Relaxed structures from a DFT study of P on C's site at the extrinsic stacking fault on (111) in SiC (F-43m)

They can include metastable forms and reference structures, such as a clean host or a free molecule. Learned potentials proposed many of the starting structures, and made any amorphous part.

A guest at one site (C119PSi120, charge +1), relaxed in r2SCAN:
240
Lattice="9.2414 -5.3355 0 0 10.671 0 0 0 25.1666" pbc="T T T"
C 4.621 -2.667 1.88
C 7.702 -2.668 1.879
C 0.001 0.001 1.879
C 3.081 0.001 1.879
C 6.162 0.001 1.88
C 1.541 2.668 1.879
C 4.622 2.668 1.88
C 7.702 2.669 1.879
C 0.001 5.336 1.88
C 3.081 5.336 1.88
C 6.162 5.336 1.879
C 1.541 8.004 1.88
Si 6.162 -3.556 2.504
Si 1.541 -0.889 2.504
Si 4.621 -0.888 2.503
Si 7.702 -0.889 2.503
Si 0.001 1.779 2.504
Si 3.081 1.779 2.504
Si 6.162 1.779 2.503
Si 1.541 4.446 2.503
Si 4.622 4.447 2.503
Si 7.702 4.447 2.504
Si 0.001 7.114 2.504
Si 3.081 7.115 2.503
C 6.161 -3.556 4.391
C 1.541 -0.889 4.391
C 4.621 -0.888 4.39
C 7.702 -0.889 4.39
C 0.001 1.779 4.391
C 3.082 1.779 4.391
C 6.162 1.779 4.39
C 1.541 4.446 4.39
C 4.622 4.448 4.39
C 7.702 4.447 4.391
C 0.001 7.114 4.391
C 3.08 7.115 4.39
Si 7.702 -4.446 5.012
Si 3.081 -1.778 5.012
Si 6.16 -1.777 5.012
Si 1.541 0.89 5.012
Si 4.623 0.891 5.011
Si 7.702 0.888 5.012
Si 0.001 3.558 5.012
Si 3.082 3.558 5.011
Si 6.162 3.558 5.012
Si 1.541 6.224 5.012
Si 4.62 6.226 5.012
Si 0.001 8.893 5.012
C 7.701 -4.445 6.902
C 3.081 -1.778 6.902
C 6.159 -1.777 6.9
C 1.542 0.89 6.902
C 4.624 0.892 6.9
C 7.702 0.887 6.9
C 0.001 3.557 6.902
C 3.084 3.559 6.9
C 6.162 3.558 6.902
C 1.541 6.222 6.9
C 4.619 6.227 6.9
C 0.001 8.892 6.902
Si 4.62 -2.667 7.523
Si 7.698 -2.664 7.517
Si 0.001 0.001 7.519
Si 3.085 0.003 7.517
Si 6.161 0.001 7.523
Si 1.545 2.671 7.517
Si 4.622 2.669 7.523
Si 7.701 2.664 7.517
Si 0.001 5.335 7.523
Si 3.081 5.336 7.523
Si 6.157 5.338 7.517
Si 1.541 7.999 7.517
C 4.621 -2.667 9.416
C 7.694 -2.661 9.405
C 0 0 9.42
C 3.09 0.004 9.405
C 6.161 0 9.417
C 1.548 2.674 9.405
C 4.622 2.669 9.416
C 7.7 2.659 9.405
C 0 5.335 9.416
C 3.081 5.336 9.417
C 6.152 5.339 9.405
C 1.542 7.994 9.405
Si 6.16 -3.556 10.039
Si 1.563 -0.902 10.006
Si 4.624 -0.89 10.042
Si 7.701 -0.886 10.042
Si 0 1.805 10.006
Si 3.083 1.78 10.039
Si 6.159 1.777 10.042
Si 1.541 4.45 10.042
Si 4.618 4.446 10.042
Si 7.679 4.433 10.006
Si 0 7.112 10.039
Si 3.083 7.112 10.042
C 6.159 -3.555 11.942
C 1.57 -0.906 11.899
C 4.623 -0.889 11.942
C 7.701 -0.887 11.942
C 0 1.813 11.899
C 3.083 1.78 11.942
C 6.16 1.777 11.942
C 1.541 4.448 11.942
C 4.619 4.446 11.942
C 7.672 4.43 11.899
C 0 7.112 11.942
C 3.082 7.113 11.942
Si 0 0 12.284
Si 4.617 -2.665 12.569
Si 7.691 -2.661 12.561
Si 3.091 0.006 12.561
Si 6.161 0 12.564
Si 1.55 2.674 12.561
Si 4.625 2.67 12.569
Si 7.701 2.656 12.561
Si 0 5.331 12.569
Si 3.081 5.336 12.564
Si 6.151 5.341 12.561
Si 1.541 7.992 12.561
P 0 0 14.436
C 4.615 -2.664 14.463
C 7.676 -2.626 14.461
C 3.13 0.001 14.461
C 6.161 0 14.454
C 7.678 2.625 14.461
C 1.566 2.71 14.461
C 4.627 2.671 14.463
C 0 5.328 14.463
C 3.081 5.335 14.454
C 6.112 5.336 14.461
C 1.564 7.96 14.461
Si 3.083 -1.78 15.111
Si 6.138 -1.751 15.1
Si 4.656 0.896 15.1
Si 7.689 0.855 15.1
Si 0 3.56 15.111
Si 3.104 3.584 15.1
Si 6.158 3.555 15.111
Si 1.553 6.191 15.1
Si 4.586 6.231 15.1
Si 7.498 -4.329 15.18
Si 1.744 1.007 15.18
Si 0 8.657 15.18
C 7.675 -4.431 17.031
C 3.077 -1.777 17
C 6.156 -1.774 16.994
C 1.567 0.905 17.031
C 4.627 0.891 16.994
C 7.7 0.883 16.994
C 0 3.553 17
C 3.086 3.561 16.994
C 6.165 3.559 17
C 1.542 6.218 16.994
C 4.615 6.227 16.994
C 0 8.861 17.031
Si 4.62 -2.667 17.63
Si 7.695 -2.65 17.648
Si 0 0 17.617
Si 3.099 -0.003 17.648
Si 6.161 0 17.632
Si 1.547 2.685 17.648
Si 4.622 2.668 17.63
Si 7.69 2.653 17.648
Si 0 5.334 17.63
Si 3.081 5.335 17.632
Si 6.143 5.332 17.648
Si 1.553 7.989 17.648
C 4.622 -2.668 19.51
C 7.7 -2.662 19.519
C 0.001 0 19.499
C 3.087 -0.002 19.519
C 6.162 0 19.512
C 1.542 2.673 19.519
C 4.621 2.667 19.51
C 7.698 2.664 19.519
C 0.001 5.336 19.51
C 3.081 5.335 19.512
C 6.156 5.334 19.519
C 1.545 7.999 19.519
Si 6.16 -3.556 20.146
Si 1.542 -0.89 20.142
Si 4.625 -0.892 20.148
Si 7.702 -0.885 20.148
Si 0.001 1.78 20.142
Si 3.083 1.779 20.146
Si 6.158 1.777 20.148
Si 4.618 4.444 20.148
Si 7.7 4.445 20.142
Si 1.541 4.45 20.148
Si 0.001 7.112 20.147
Si 3.085 7.112 20.148
C 6.161 -3.557 22.025
C 1.54 -0.889 22.022
C 4.623 -0.89 22.026
C 7.702 -0.888 22.026
C 0.001 1.778 22.022
C 3.081 1.779 22.025
C 6.16 1.778 22.026
C 1.541 4.448 22.026
C 4.62 4.445 22.026
C 7.703 4.447 22.022
C 0.001 7.114 22.025
C 3.083 7.113 22.026
Si 7.702 -4.446 22.653
Si 3.081 -1.779 22.653
Si 6.162 -1.778 22.655
Si 1.541 0.889 22.652
Si 4.621 0.889 22.655
Si 7.702 0.89 22.655
Si 0.001 3.557 22.653
Si 3.081 3.557 22.655
Si 6.162 3.557 22.653
Si 1.541 6.225 22.655
Si 4.622 6.224 22.655
Si 0.001 8.893 22.653
C 7.702 -4.446 24.535
C 3.081 -1.778 24.535
C 6.162 -1.778 24.536
C 1.541 0.889 24.535
C 4.621 0.889 24.536
C 7.702 0.89 24.536
C 0.001 3.557 24.535
C 3.081 3.557 24.536
C 6.162 3.558 24.535
C 1.541 6.225 24.536
C 4.622 6.225 24.536
C 0.001 8.893 24.535
Si 4.621 -2.667 25.162
Si 7.702 -2.668 25.162
Si 0.001 0 25.161
Si 3.081 0 25.162
Si 6.162 0 25.163
Si 1.541 2.668 25.162
Si 4.622 2.668 25.162
Si 7.702 2.668 25.162
Si 0.001 5.336 25.162
Si 3.081 5.336 25.163
Si 6.162 5.336 25.162
Si 1.541 8.004 25.162

A guest at one site (C119PSi120, charge +1), relaxed in r2SCAN:
240
Lattice="9.2414 -5.3355 0 0 10.671 0 0 0 25.1666" pbc="T T T"
C 7.701 -2.668 1.876
C 0.002 0 1.874
C 3.081 -0.001 1.874
C 6.16 0 1.874
C 1.541 2.668 1.874
C 4.622 2.668 1.874
C 7.703 2.668 1.876
C 0 5.336 1.876
C 3.081 5.334 1.874
C 6.163 5.336 1.876
C 1.541 8.002 1.876
C 4.621 8.002 1.876
Si 6.162 -3.557 2.499
Si 1.541 -0.89 2.496
Si 4.621 -0.89 2.496
Si 7.7 -0.888 2.496
Si 0 1.779 2.496
Si 3.081 1.778 2.495
Si 6.162 1.779 2.496
Si 1.54 4.446 2.496
Si 4.622 4.446 2.496
Si 7.704 4.447 2.496
Si 0.001 7.114 2.499
Si 3.081 7.111 2.496
C 6.162 -3.557 4.39
C 1.542 -0.891 4.384
C 4.621 -0.891 4.384
C 7.697 -0.887 4.384
C 0 1.78 4.384
C 3.082 1.778 4.384
C 6.163 1.78 4.384
C 1.539 4.446 4.384
C 4.624 4.446 4.384
C 7.707 4.449 4.384
C 0.001 7.114 4.39
C 3.081 7.108 4.384
Si 7.704 -4.445 5.009
Si 6.16 -1.778 5.009
Si 9.236 -1.775 4.999
Si 1.54 0.888 5
Si 4.623 0.888 5
Si 7.701 0.89 5.009
Si 3.082 3.559 5
Si 6.168 3.561 4.999
Si 1.541 6.223 5.009
Si 4.622 6.223 5.009
Si 0.003 8.893 5.009
Si 3.082 8.885 4.999
C 7.705 -4.444 6.904
C 6.159 -1.777 6.904
C 9.229 -1.771 6.886
C 1.54 0.889 6.892
C 4.623 0.889 6.892
C 7.699 0.892 6.904
C 3.082 3.558 6.892
C 6.175 3.565 6.886
C 1.541 6.221 6.904
C 4.623 6.221 6.904
C 0.005 8.894 6.904
C 3.082 8.878 6.886
Si 7.698 -2.665 7.522
Si 0.003 0.001 7.524
Si 3.082 -0.021 7.483
Si 6.16 0.001 7.524
Si 9.238 0.002 7.522
Si 1.523 2.679 7.483
Si 4.64 2.679 7.483
Si 7.706 2.671 7.522
Si 3.082 5.334 7.524
Si 6.166 5.338 7.522
Si 1.542 7.999 7.522
Si 4.621 7.999 7.522
C 7.699 -2.663 9.416
C 0.005 0.003 9.425
C 3.081 -0.03 9.37
C 6.158 0.003 9.425
C 9.237 0.001 9.416
C 1.515 2.683 9.37
C 4.648 2.683 9.37
C 7.706 2.672 9.416
C 3.081 5.331 9.425
C 6.167 5.337 9.416
C 1.543 7.998 9.416
C 4.62 7.998 9.416
Si 3.081 1.779 9.79
Si 6.162 -3.557 10.046
Si 9.233 -3.553 10.041
Si 4.623 -0.899 10.041
Si 6.171 1.783 10.041
Si 1.533 4.452 10.041
Si 4.63 4.452 10.041
Si 0.001 7.114 10.046
Si 1.54 9.772 10.041
Si 7.699 -0.887 10.051
Si 7.705 4.448 10.051
Si 3.081 7.111 10.051
C 6.162 -3.557 11.944
C 9.193 -3.552 11.948
C 4.641 -0.934 11.948
C 7.694 -0.885 11.949
P 3.081 1.779 11.948
C 6.21 1.784 11.948
C 1.512 4.486 11.948
C 4.65 4.486 11.948
C 7.71 4.451 11.949
C 0.001 7.114 11.944
C 3.081 7.105 11.949
C 1.521 9.737 11.948
Si 7.666 -2.658 12.583
Si 0 -0.001 12.585
Si 6.162 -0.001 12.585
Si 9.215 0.026 12.583
Si 7.737 2.678 12.583
Si 3.081 5.336 12.585
Si 6.188 5.361 12.583
Si 1.532 7.967 12.583
Si 4.63 7.967 12.583
Si 3.081 -0.24 12.669
Si 1.332 2.788 12.669
Si 4.83 2.788 12.669
C 7.695 -2.663 14.47
C 0.001 0 14.467
C 3.081 -0.031 14.511
C 6.16 0 14.467
C 9.234 0.003 14.47
C 1.514 2.683 14.511
C 4.647 2.683 14.511
C 7.708 2.672 14.47
C 3.081 5.334 14.467
C 6.169 5.338 14.47
C 1.541 7.995 14.47
C 4.62 7.995 14.47
Si 7.703 -4.441 15.111
Si 6.155 -1.78 15.111
Si 9.215 -1.764 15.14
Si 1.531 0.883 15.116
Si 4.63 0.884 15.116
Si 7.699 0.895 15.111
Si 3.081 3.567 15.116
Si 6.187 3.572 15.14
Si 1.536 6.22 15.111
Si 4.625 6.22 15.111
Si 0.006 8.891 15.111
Si 3.081 8.862 15.14
C 7.703 -4.444 16.997
C 6.157 -1.779 16.997
C 9.232 -1.774 17.013
C 1.54 0.889 16.998
C 4.62 0.889 16.998
C 7.699 0.892 16.997
C 3.08 3.556 16.998
C 6.17 3.562 17.013
C 1.539 6.221 16.997
C 4.622 6.221 16.997
C 0.003 8.892 16.997
C 3.08 8.881 17.013
Si 7.696 -2.668 17.634
Si 0 -0.001 17.629
Si 3.08 -0.003 17.629
Si 6.161 -0.001 17.629
Si 9.238 0.004 17.634
Si 1.538 2.668 17.629
Si 4.623 2.668 17.63
Si 7.706 2.668 17.634
Si 3.08 5.335 17.629
Si 6.164 5.339 17.634
Si 1.538 7.998 17.634
Si 4.623 7.998 17.634
C 7.699 -2.669 19.512
C 0 -0.001 19.508
C 3.08 -0.001 19.508
C 6.161 -0.001 19.508
C 9.24 0.001 19.512
C 1.54 2.667 19.508
C 4.621 2.667 19.508
C 7.703 2.667 19.512
C 3.08 5.334 19.508
C 6.162 5.337 19.512
C 1.539 8.001 19.512
C 4.622 8.001 19.512
Si 6.161 -3.558 20.143
Si 4.621 -0.891 20.138
Si 7.7 -0.89 20.14
Si -0.001 1.778 20.138
Si 3.08 1.778 20.137
Si 6.161 1.778 20.138
Si 1.54 4.446 20.138
Si 4.621 4.446 20.138
Si 7.702 4.446 20.14
Si 0 7.113 20.143
Si 3.08 7.112 20.14
Si 1.54 9.78 20.138
C 6.161 -3.558 22.023
C 1.54 -0.89 22.02
C 4.621 -0.89 22.02
C 7.701 -0.89 22.021
C 0 1.778 22.02
C 3.081 1.778 22.019
C 6.161 1.778 22.02
C 1.54 4.445 22.02
C 4.621 4.445 22.02
C 7.702 4.446 22.021
C 0 7.113 22.023
C 3.081 7.113 22.021
Si 7.702 -4.447 22.648
Si 6.161 -1.779 22.648
Si 1.541 0.888 22.646
Si 4.621 0.888 22.646
Si 7.701 0.889 22.648
Si 0 3.556 22.647
Si 3.081 3.556 22.646
Si 6.161 3.556 22.647
Si 1.54 6.224 22.648
Si 4.621 6.224 22.648
Si 0 8.892 22.648
Si 3.081 8.891 22.647
C 7.702 -4.447 24.531
C 3.081 -1.78 24.531
C 6.161 -1.779 24.531
C 1.541 0.889 24.53
C 4.621 0.889 24.53
C 7.701 0.889 24.531
C 0 3.556 24.531
C 3.081 3.556 24.53
C 6.162 3.557 24.531
C 1.541 6.224 24.531
C 4.621 6.224 24.531
C 0.001 8.892 24.531
Si 4.621 -2.669 25.156
Si 7.701 -2.668 25.156
Si 0.001 0 25.155
Si 3.081 -0.001 25.154
Si 6.161 0 25.155
Si 1.541 2.667 25.154
Si 4.621 2.667 25.154
Si 7.702 2.667 25.156
Si 0 5.335 25.156
Si 3.081 5.334 25.155
Si 6.162 5.335 25.156
Si 1.541 8.002 25.156

A guest at one site (C119PSi120, charge +1), relaxed in r2SCAN:
240
Lattice="9.2414 -5.3355 0 0 10.671 0 0 0 25.1666" pbc="T T T"
Si 4.621 -2.669 0.002
Si 7.702 -2.67 0.005
Si 0 -0.001 0.002
Si 3.08 -0.001 0.002
Si 6.162 -0.001 0.002
Si 1.54 2.667 0.002
Si 4.619 2.666 0.005
Si 7.7 2.666 0.002
Si 0 5.336 0.002
Si 3.08 5.336 0.002
Si 6.16 5.334 0.002
Si 1.54 8.004 0.005
C 7.702 -2.669 1.885
C 0 -0.001 1.884
C 3.08 -0.001 1.884
C 6.161 -0.001 1.883
C 1.54 2.666 1.884
C 4.62 2.666 1.885
C 7.701 2.666 1.883
C 0 5.335 1.883
C 3.08 5.335 1.883
C 6.16 5.334 1.883
C 1.54 8.003 1.885
C 4.621 8.002 1.883
Si 1.54 -0.89 2.512
Si 4.621 -0.89 2.51
Si 7.701 -0.89 2.511
Si 0 1.777 2.511
Si 3.08 1.777 2.511
Si 6.161 1.777 2.511
Si 1.54 4.445 2.51
Si 4.62 4.445 2.511
Si 7.701 4.445 2.51
Si 0 7.113 2.511
Si 3.08 7.113 2.511
Si 6.161 7.113 2.511
C 6.161 -3.558 4.394
C 1.54 -0.89 4.396
C 4.621 -0.89 4.394
C 7.701 -0.89 4.394
C 0 1.777 4.396
C 3.08 1.777 4.396
C 6.161 1.778 4.394
C 1.54 4.445 4.394
C 4.621 4.445 4.394
C 7.701 4.445 4.394
C 0 7.113 4.394
C 3.08 7.113 4.394
Si 7.701 -4.447 5.019
Si 3.081 -1.78 5.019
Si 6.161 -1.779 5.019
Si 1.54 0.888 5.02
Si 4.621 0.888 5.019
Si 7.701 0.888 5.018
Si 0 3.556 5.019
Si 3.081 3.556 5.019
Si 6.161 3.556 5.019
Si 1.54 6.224 5.019
Si 4.621 6.224 5.018
Si 0 8.891 5.019
C 7.701 -4.447 6.906
C 3.081 -1.78 6.906
C 6.161 -1.779 6.905
C 1.54 0.889 6.907
C 4.621 0.889 6.906
C 7.701 0.889 6.904
C 0 3.557 6.906
C 3.081 3.557 6.906
C 6.161 3.557 6.905
C 1.54 6.224 6.905
C 4.621 6.224 6.904
C 0 8.891 6.906
Si 7.7 -2.668 7.527
Si 3.081 -0.001 7.526
Si 6.162 0 7.527
Si 1.54 2.668 7.526
Si 4.622 2.668 7.527
Si 7.701 2.666 7.527
Si -0.001 5.336 7.527
Si 3.082 5.336 7.527
Si 6.16 5.336 7.527
Si 1.54 8.002 7.527
Si 4.621 8.002 7.527
Si -0.001 10.67 7.526
C 7.7 -2.667 9.416
C 3.083 -0.001 9.415
C 6.164 0 9.415
C 9.24 0.002 9.415
C 1.54 2.67 9.415
C 4.622 2.669 9.416
C 7.7 2.665 9.415
C 3.082 5.338 9.415
C 6.158 5.336 9.415
C 9.24 5.334 9.415
C 1.54 8.002 9.416
C 4.622 8.001 9.415
Si 6.162 -3.558 10.043
Si 9.24 -3.556 10.035
Si 4.627 -0.893 10.034
Si 7.703 -0.889 10.043
Si 3.083 1.78 10.035
Si 6.16 1.778 10.043
Si 4.62 4.446 10.043
Si 7.695 4.443 10.034
Si 1.54 4.454 10.034
Si 0 7.115 10.043
Si 3.081 7.115 10.043
Si 1.54 9.78 10.035
C 6.164 -3.559 11.943
C 9.24 -3.556 11.931
C 1.54 -0.89 11.931
C 4.634 -0.896 11.926
C 7.705 -0.889 11.943
C 3.082 1.78 11.931
C 6.159 1.776 11.943
C 4.617 4.446 11.943
C 7.688 4.439 11.926
C 1.54 4.462 11.926
C -0.001 7.118 11.943
C 3.082 7.118 11.943
Si 3.099 -0.01 12.52
Si 1.54 2.69 12.52
Si 9.223 5.325 12.52
Si 4.625 -2.669 12.559
Si 7.703 -2.668 12.561
Si 6.165 -0.002 12.559
Si 4.62 2.668 12.561
Si 7.697 2.666 12.559
Si 0.001 5.341 12.559
Si 3.08 5.341 12.559
Si 6.157 5.333 12.559
Si 1.54 8.005 12.561
C 3.106 -0.014 14.407
C 1.54 2.698 14.407
C 9.216 5.322 14.407
C 4.626 -2.668 14.453
C 7.705 -2.669 14.461
C 6.165 -0.003 14.453
C 4.617 2.666 14.461
C 7.696 2.668 14.453
C 0.002 5.341 14.453
C 3.079 5.341 14.453
C 6.158 5.332 14.453
C 1.54 8.009 14.461
Si 1.54 0.89 14.827
Si 3.089 -1.783 15.079
Si 6.164 -1.779 15.088
Si 4.63 0.886 15.079
Si 7.701 0.89 15.083
Si -0.001 3.568 15.079
Si 3.082 3.568 15.079
Si 6.158 3.556 15.088
Si 9.233 3.552 15.079
Si 1.54 6.229 15.088
Si 4.621 6.226 15.083
Si 7.692 6.222 15.079
C 6.169 -1.782 16.987
C 9.221 -1.733 16.986
P 1.54 0.89 16.986
C 4.669 0.885 16.986
C 7.701 0.89 16.982
C 9.213 3.518 16.986
C 3.1 3.602 16.986
C 6.153 3.553 16.987
C 1.54 6.234 16.987
C 4.621 6.225 16.982
C 7.652 6.22 16.986
C 3.109 8.854 16.986
Si 7.7 -2.667 17.623
Si 6.196 -0.01 17.62
Si 9.233 0.036 17.62
Si 7.675 2.643 17.62
Si 4.621 2.669 17.623
Si 6.126 5.326 17.62
Si 3.089 5.372 17.62
Si 1.54 8.003 17.623
Si 4.647 7.978 17.62
Si 3.288 -0.119 17.707
Si 1.54 2.909 17.707
Si 9.033 5.216 17.707
C 4.628 -2.671 19.508
C 7.703 -2.669 19.505
C 6.167 -0.005 19.508
C 4.619 2.667 19.505
C 7.693 2.665 19.508
C 0.001 5.344 19.508
C 3.079 5.344 19.508
C 6.154 5.331 19.508
C 1.54 8.005 19.505
C 3.107 -0.015 19.551
C 1.54 2.698 19.551
C 9.215 5.32 19.551
Si 7.707 -0.889 20.144
Si 6.158 1.773 20.144
Si 9.238 1.783 20.144
Si 4.615 4.447 20.144
Si 3.084 7.119 20.144
Si 6.163 7.109 20.144
Si 9.232 -3.551 20.151
Si 4.647 -0.904 20.174
Si 3.09 1.784 20.151
Si 7.675 4.431 20.174
Si 1.54 4.476 20.174
Si 1.54 9.771 20.151
C 1.54 -0.89 22.028
C 4.63 -0.895 22.042
C 7.704 -0.891 22.025
C 0 1.778 22.028
C 3.08 1.778 22.028
C 6.158 1.776 22.025
C 4.618 4.445 22.025
C 7.691 4.44 22.042
C 1.54 4.457 22.042
C -0.001 7.117 22.025
C 3.081 7.117 22.025
C 6.163 7.112 22.025
Si 3.082 -1.78 22.662
Si 6.168 -1.783 22.665
Si 1.54 0.889 22.658
Si 4.622 0.888 22.662
Si 7.701 0.889 22.656
Si 0 3.558 22.662
Si 3.08 3.558 22.662
Si 6.153 3.552 22.665
Si 9.239 3.556 22.662
Si 1.54 6.233 22.665
Si 4.62 6.224 22.656
Si 7.699 6.223 22.662
C 3.08 -1.779 24.541
C 6.164 -1.781 24.542
C 1.54 0.888 24.538
C 4.62 0.888 24.541
C 7.701 0.888 24.537
C 0 3.556 24.541
C 3.08 3.556 24.541
C 6.157 3.554 24.542
C 1.54 6.228 24.542
C 4.62 6.224 24.537
C 7.701 6.224 24.541
C 0 8.892 24.541

A guest at one site (C119PSi120, charge +1), relaxed in r2SCAN:
240
Lattice="9.2414 -5.3355 0 0 10.671 0 0 0 25.1666" pbc="T T T"
C 4.617 -2.666 1.869
C 7.7 -2.668 1.87
C 0 -0.001 1.87
C 3.082 0 1.87
C 6.161 -0.001 1.874
C 1.542 2.667 1.87
C 4.626 2.67 1.869
C 7.702 2.665 1.87
C 0 5.33 1.869
C 3.081 5.335 1.874
C 6.16 5.336 1.87
C 1.54 8.001 1.87
Si 6.155 -3.554 2.484
Si 1.542 -0.891 2.486
Si 4.62 -0.889 2.494
Si 7.701 -0.891 2.494
Si 0 1.779 2.486
Si 3.087 1.781 2.484
Si 6.163 1.778 2.494
Si 1.541 4.444 2.494
Si 4.622 4.447 2.494
Si 7.7 4.445 2.486
Si 0 7.106 2.484
Si 3.08 7.113 2.494
C 6.148 -3.55 4.371
C 1.542 -0.891 4.378
C 4.62 -0.888 4.387
C 7.701 -0.892 4.387
C 0.001 1.78 4.378
C 3.094 1.785 4.371
C 6.164 1.778 4.387
C 1.542 4.443 4.387
C 4.623 4.448 4.387
C 7.7 4.445 4.378
C 0.001 7.098 4.371
C 3.078 7.114 4.387
Si 7.682 -4.435 4.97
Si 3.082 -1.78 5.007
Si 6.158 -1.777 5.007
Si 1.56 0.9 4.97
Si 4.625 0.89 5.007
Si 7.702 0.885 5.007
Si 0.001 3.557 5.007
Si 3.084 3.558 5.007
Si 6.161 3.556 5.007
Si 1.541 6.22 5.007
Si 4.618 6.226 5.007
Si 0.001 8.869 4.97
C 7.674 -4.431 6.859
C 3.083 -1.78 6.905
C 6.159 -1.778 6.903
C 1.568 0.905 6.859
C 4.623 0.89 6.903
C 7.702 0.887 6.903
C 0 3.559 6.905
C 3.083 3.557 6.903
C 6.159 3.555 6.905
C 1.54 6.222 6.903
C 4.62 6.226 6.903
C 0.001 8.86 6.859
Si 0.001 0 7.264
Si 4.624 -2.67 7.533
Si 7.701 -2.656 7.523
Si 3.092 -0.006 7.523
Si 6.161 0 7.526
Si 1.541 2.679 7.523
Si 4.618 2.665 7.533
Si 7.692 2.661 7.523
Si 0 5.339 7.533
Si 3.081 5.335 7.526
Si 6.151 5.33 7.523
Si 1.551 7.996 7.523
C 4.627 -2.672 9.427
C 7.677 -2.625 9.424
P 0.001 -0.001 9.41
C 3.13 -0.001 9.424
C 6.161 0 9.417
C 7.676 2.625 9.424
C 1.565 2.71 9.424
C 4.615 2.664 9.427
C 0 5.342 9.427
C 3.081 5.335 9.417
C 6.112 5.334 9.424
C 1.566 7.96 9.424
Si 6.158 -3.556 10.074
Si 1.747 -1.009 10.145
Si 4.656 -0.896 10.063
Si 7.689 -0.856 10.063
Si 3.084 1.78 10.074
Si 6.138 1.751 10.063
Si 0 2.016 10.145
Si 7.496 4.327 10.145
Si 4.586 4.44 10.063
Si 1.553 4.48 10.063
Si 0 7.11 10.074
Si 3.104 7.086 10.063
C 6.165 -3.56 11.963
C 1.568 -0.906 11.995
C 4.627 -0.892 11.957
C 7.7 -0.883 11.957
C 0 1.809 11.995
C 3.077 1.776 11.963
C 6.156 1.773 11.957
C 4.614 4.444 11.957
C 7.674 4.43 11.995
C 1.542 4.452 11.957
C 0 7.118 11.963
C 3.085 7.109 11.957
Si 4.622 -2.669 12.592
Si 7.689 -2.654 12.611
Si 0 -0.001 12.581
Si 3.099 0.003 12.611
Si 6.161 -0.001 12.595
Si 7.695 2.649 12.611
Si 1.553 2.682 12.611
Si 4.619 2.667 12.592
Si 0 5.336 12.592
Si 3.08 5.335 12.595
Si 6.142 5.338 12.611
Si 1.547 7.985 12.611
C 4.62 -2.668 14.472
C 7.697 -2.664 14.481
C 0 -0.001 14.461
C 3.086 0.001 14.481
C 6.161 -0.001 14.474
C 1.544 2.671 14.481
C 4.621 2.668 14.472
C 7.7 2.661 14.481
C 0 5.334 14.472
C 3.08 5.335 14.474
C 6.155 5.337 14.481
C 1.541 7.997 14.481
Si 7.699 -4.446 15.109
Si 3.082 -1.78 15.113
Si 6.157 -1.777 15.115
Si 1.541 0.889 15.109
Si 4.624 0.891 15.115
Si 7.701 0.884 15.115
Si 0 3.558 15.113
Si 3.084 3.558 15.115
Si 6.159 3.555 15.113
Si 1.54 6.22 15.115
Si 4.617 6.227 15.115
Si 0 8.89 15.109
C 6.159 -1.779 16.999
C 1.539 0.888 16.994
C 4.622 0.89 16.999
C 7.701 0.887 16.999
C 0 3.556 16.997
C 3.082 3.557 16.999
C 6.16 3.556 16.997
C 1.54 6.222 16.999
C 4.619 6.225 16.999
C 7.702 6.223 16.994
C 0 8.892 16.994
C 3.08 8.892 16.997
Si 7.7 -2.669 17.623
Si 3.08 -0.001 17.623
Si 6.161 -0.001 17.627
Si 1.54 2.667 17.623
Si 4.621 2.667 17.626
Si 7.701 2.666 17.623
Si 0 5.334 17.626
Si 3.08 5.335 17.627
Si 6.16 5.335 17.623
Si 1.54 8.002 17.623
Si 4.62 8.003 17.626
Si 0 10.67 17.623
C 7.701 -2.669 19.505
C 3.08 -0.001 19.505
C 6.161 -0.001 19.507
C 1.54 2.666 19.505
C 4.621 2.667 19.507
C 7.701 2.667 19.505
C 0 5.334 19.507
C 3.08 5.334 19.507
C 6.161 5.335 19.505
C 1.54 8.002 19.505
C 4.62 8.002 19.507
C 0 10.67 19.504
Si 4.62 -0.89 20.133
Si 7.701 -0.891 20.133
Si 0 1.777 20.131
Si 3.081 1.778 20.132
Si 6.161 1.778 20.133
Si 1.54 4.445 20.133
Si 4.621 4.446 20.133
Si 7.701 4.445 20.131
Si 0 7.113 20.132
Si 3.08 7.113 20.133
Si 6.161 7.113 20.132
Si 1.54 9.781 20.131
C 4.62 -0.89 22.016
C 7.701 -0.891 22.016
C 0 1.777 22.015
C 3.081 1.778 22.016
C 6.162 1.777 22.016
C 1.54 4.445 22.016
C 4.621 4.446 22.016
C 7.702 4.445 22.015
C 0 7.113 22.016
C 3.08 7.113 22.016
C 6.161 7.113 22.016
C 1.54 9.781 22.015
Si 6.161 -1.779 22.64
Si 1.54 0.888 22.639
Si 4.621 0.888 22.64
Si 7.701 0.888 22.64
Si 0 3.555 22.639
Si 3.081 3.556 22.64
Si 6.162 3.556 22.639
Si 1.54 6.223 22.64
Si 4.62 6.224 22.64
Si 7.701 6.224 22.639
Si 0 8.891 22.639
Si 3.08 8.892 22.639
C 7.701 -4.447 24.526
C 3.08 -1.779 24.525
C 6.16 -1.779 24.527
C 1.541 0.888 24.526
C 4.622 0.889 24.527
C 7.702 0.887 24.527
C 0 3.555 24.525
C 3.082 3.556 24.527
C 6.162 3.557 24.525
C 1.54 6.223 24.527
C 4.62 6.224 24.527
C 0 8.891 24.526
Si 4.619 -2.668 25.148
Si 7.701 -2.668 25.147
Si 0 -0.001 25.147
Si 3.081 -0.001 25.147
Si 1.541 2.667 25.147
Si 4.623 2.668 25.147
Si 7.701 2.666 25.147
Si 0 5.332 25.148
Si 6.161 5.335 25.147
Si 1.541 8.002 25.147
Si 6.161 -0.001 25.15
Si 3.081 5.334 25.15
